Relaxed surfaces of CaSBaCsH3 (I4mm)

Miller indices refer to the conventional cell with roughly a = 4.5 Å, c = 16.4 Å. A slab's termination, or an adsorbate's site, needn't be the most stable one. Unless it was free, the lattice is the bulk crystal's, which may come from another functional.

A (001) slab (2 Ba, 2 Ca, 2 Cs, 6 H and 2 S atoms), relaxed in r2SCAN with the first 4 atoms held:
14
Lattice="4.4595 0 0 0 4.4595 0 0 0 30.632" pbc="T T F"
Ba 0 0 13.049
S 2.23 2.23 13.612
Cs 2.23 2.23 17.02
H 0 0 17.373
Cs 0 0 8.354
H 2.23 2.23 8.543
Ca 2.23 2.23 10.84
H 2.23 0 10.889
H 0 2.23 10.889
Ca 0 0 19.645
H 2.23 0 19.707
H 0 2.23 19.707
Ba 2.23 2.23 21.973
S 0 0 22.383
